Computed properties of Ti2Mo2Pt (I4/mmm)

Ti2Mo2Pt was derived from Ti2Mo2Ru (I4/mmm; itself a constructed crystal) by replacing Ru by Pt.

r2SCAN: meta-GGA DFT (our DFT code), gave the structure
PBEsol: plane-wave DFT (our DFT code), relaxed for itself

Computing times, on virtual CPUs of a shared AMD EPYC server
Method | k-points | One run
r2SCAN (our DFT code) | 13×13×13 | 89 s on 1 CPU
PBEsol (our DFT code) | 13×13×13 | 57 s on 1 CPU
rSCAN (VASP) | 13×13×13 | not given
rMS-RPBEl (VASP) | 13×13×13 | not given
HSE06 (our DFT code) | 11×11×11 | 38 s on 12 CPUs
HSEsol (our DFT code) | 11×11×11 | 42 s on 12 CPUs
One run is the wall time to compute the 5-atom cell from scratch, at fixed geometry with those k-points, plus any analysis of its bands, orbitals and charges, which differs between methods.

The plasma energy is the unscreened one, from the bands' slopes on the Fermi surface, which was sampled on a fine grid of its own, and not on the k-mesh. It is not the plasmon's energy, which is shifted by transitions between bands. Among metals that have been measured, Drude fits to optical data mostly come within 10% of such values for simple and noble metals. They are up to about 40% lower for transition metals and their compounds, and lower still for strongly correlated ones. The mean over directions is a root mean square. Spin-orbit coupling can matter with Pt: in tests on metals with 5d elements, it lowered the plasma energy by 5% typically and 17% at most. The resistivity is only the part that phonons cause in a perfect, ordered crystal, by the Boltzmann equation with harmonic phonons and no thermal expansion. In tests, half of 74 compounds measured 1.1 to 2 times r2SCAN's value, or 1.2 to 2.1 times PBEsol's, in part from their defects. A quarter measured more, carbides often several times as much, and a few about a third less than was computed. Spin-orbit coupling is left out, and can matter with Pt: in tests with Ta, W, Re, Ir and Pt, leaving it out put the resistivity 4 to 36% low. The mean over directions is the inverse of the mean conductivity, and is near a polycrystal's value.

The crystal is tetragonal (I4/mmm). Its primitive cell in fractional coordinates:
a, b, c = 3.166, 3.166, 8.098 Å; α, β, γ = 101.27°, 78.73°, 90°
Ti 0.3996 0.6004 0.2007
Ti 0.6004 0.3996 0.7993
Mo 0.2016 0.7984 0.5969
Mo 0.7984 0.2016 0.4031
Pt 0 0 0

At 0 K, r2SCAN finds no imaginary vibration in a supercell of 320 atoms.

Method | Formation energy (eV/atom) | Volume per atom (Å³) | Resistivity from phonons at 300 K (mean over directions), in μΩ cm | Drude plasma energy (mean over directions), in eV
r2SCAN | −0.557 | 15.60 | 21.0 | 4.48
PBEsol | −0.525 | 15.27 | 21.0 | 4.54

It has no band gap in r2SCAN, and the states at the Fermi level are mainly Ti d and Mo d. It has none in HSE06 or HSEsol either.